Relaxed surfaces of SiFe2Ni (F-43m)

Miller indices refer to the conventional cell with roughly a = 5.6 Å. A slab's termination, or an adsorbate's site, needn't be the most stable one. Unless it was free, the lattice is the bulk crystal's, which may come from another functional.

A (110) slab with H added as an adsorbate (Fe16HNi8Si8, net moment 40.5 μB), relaxed in RPBE with the first 16 atoms held:
33
Lattice="4.0306 5.7001 0 -4.0306 5.7001 0 0 0 20.1859" pbc="T T F"
Fe 0 2.867 5.758
Si 0 5.688 5.834
Fe 0 8.567 5.758
Si 0 11.388 5.834
Ni -2.015 4.308 5.903
Ni 2.015 4.308 5.903
Fe -2.015 7.067 5.871
Fe 2.015 7.067 5.871
Ni 0 1.438 7.837
Si -2.015 2.852 7.805
Si 2.015 2.852 7.805
Fe 0 4.273 7.831
Ni 0 7.138 7.837
Fe 0 9.973 7.831
Fe -2.015 5.709 7.857
Fe 2.015 5.709 7.857
Si 0 0.004 9.839
Fe 0 2.85 9.837
Fe 0 8.569 9.829
Ni -2.014 4.298 9.856
Ni 2.014 4.298 9.856
Si 0 5.704 9.884
Fe -2.015 7.12 9.856
Fe 2.015 7.12 9.856
Ni 0 1.442 11.805
Fe 0 4.23 11.808
Ni 0 7.166 11.778
Si -2.01 8.549 11.836
Si 2.01 8.549 11.836
Fe 0 9.937 11.821
Fe -2.005 5.712 11.959
Fe 2.005 5.712 11.959
H 0 0.037 12.781

A (110) slab with H added as an adsorbate (Fe16HNi8Si8, net moment 40.5 μB), relaxed in RPBE with the first 16 atoms held:
33
Lattice="4.0306 5.7001 0 -4.0306 5.7001 0 0 0 20.1859" pbc="T T F"
Fe 0 2.867 5.758
Si 0 5.688 5.834
Fe 0 8.567 5.758
Si 0 11.388 5.834
Ni -2.015 4.308 5.903
Ni 2.015 4.308 5.903
Fe -2.015 7.067 5.871
Fe 2.015 7.067 5.871
Ni 0 1.438 7.837
Si -2.015 2.852 7.805
Si 2.015 2.852 7.805
Fe 0 4.273 7.831
Ni 0 7.138 7.837
Fe 0 9.973 7.831
Fe -2.015 5.709 7.857
Fe 2.015 5.709 7.857
Fe -0.001 2.871 9.831
Ni -2.02 4.292 9.848
Si -0.002 5.705 9.841
Fe -0.003 8.545 9.839
Si 0.002 0.003 9.887
Ni 2.016 4.299 9.856
Fe -2.019 7.121 9.852
Fe 2.015 7.121 9.858
Ni 0.009 1.474 11.78
Si 2.014 2.849 11.832
Si -2.008 2.853 11.837
Fe 0.005 4.246 11.823
Ni 0.009 7.132 11.811
Fe -0.001 9.923 11.809
Fe 2.051 5.715 11.949
Fe -2.023 5.705 11.951
H -0.267 5.727 12.787

A (110) slab with CH3 added as an adsorbate (CFe16H3Ni8Si8, net moment 40.3 μB), relaxed in RPBE with the first 16 atoms held:
36
Lattice="4.0306 5.7001 0 -4.0306 5.7001 0 0 0 20.1859" pbc="T T F"
Fe 0 2.867 5.758
Si 0 5.688 5.834
Fe 0 8.567 5.758
Si 0 11.388 5.834
Ni -2.015 4.308 5.903
Ni 2.015 4.308 5.903
Fe -2.015 7.067 5.871
Fe 2.015 7.067 5.871
Ni 0 1.438 7.837
Si -2.015 2.852 7.805
Si 2.015 2.852 7.805
Fe 0 4.273 7.831
Ni 0 7.138 7.837
Fe 0 9.973 7.831
Fe -2.015 5.709 7.857
Fe 2.015 5.709 7.857
Ni -2.021 4.293 9.837
Ni 2.004 4.282 9.834
Fe -2.017 7.12 9.849
Fe 2.006 7.12 9.85
Fe -0.003 8.575 9.847
Fe -0.007 2.827 9.851
Si 0.01 5.699 9.889
Si 4.02 5.704 9.855
Ni 0.009 1.412 11.847
Fe 0.001 4.212 11.807
Ni 0.014 7.174 11.787
Si -2.004 8.548 11.809
Si 1.999 8.57 11.803
Fe -0.001 9.999 11.838
Fe -1.939 5.709 11.89
Fe 2.001 5.696 11.937
C 3.472 5.695 13.555
H -0.073 10.469 13.94
H 0.007 0.837 13.999
H 2.471 5.729 14.047

A (110) slab with CH3 added as an adsorbate (CFe16H3Ni8Si8, net moment 40.4 μB), relaxed in RPBE with the first 16 atoms held:
36
Lattice="4.0306 5.7001 0 -4.0306 5.7001 0 0 0 20.1859" pbc="T T F"
Fe 0 2.867 5.758
Si 0 5.688 5.834
Fe 0 8.567 5.758
Si 0 11.388 5.834
Ni -2.015 4.308 5.903
Ni 2.015 4.308 5.903
Fe -2.015 7.067 5.871
Fe 2.015 7.067 5.871
Ni 0 1.438 7.837
Si -2.015 2.852 7.805
Si 2.015 2.852 7.805
Fe 0 4.273 7.831
Ni 0 7.138 7.837
Fe 0 9.973 7.831
Fe -2.015 5.709 7.857
Fe 2.015 5.709 7.857
Fe 0 2.876 9.843
Ni -2.017 4.295 9.847
Ni 2.017 4.295 9.847
Si 0 5.704 9.847
Fe -2.019 7.12 9.85
Fe 2.019 7.12 9.85
Fe 0 8.531 9.851
Si 0 11.399 9.881
Ni 0 1.47 11.781
Si -2.008 2.856 11.807
Si 2.008 2.856 11.807
Fe 0 4.294 11.836
Ni 0 7.086 11.836
Fe 0 9.917 11.807
Fe -2.06 5.723 11.928
Fe 2.06 5.723 11.928
C 0 5.691 13.577
H 0 4.596 13.831
H -0.876 6.097 14.112
H 0.876 6.097 14.112
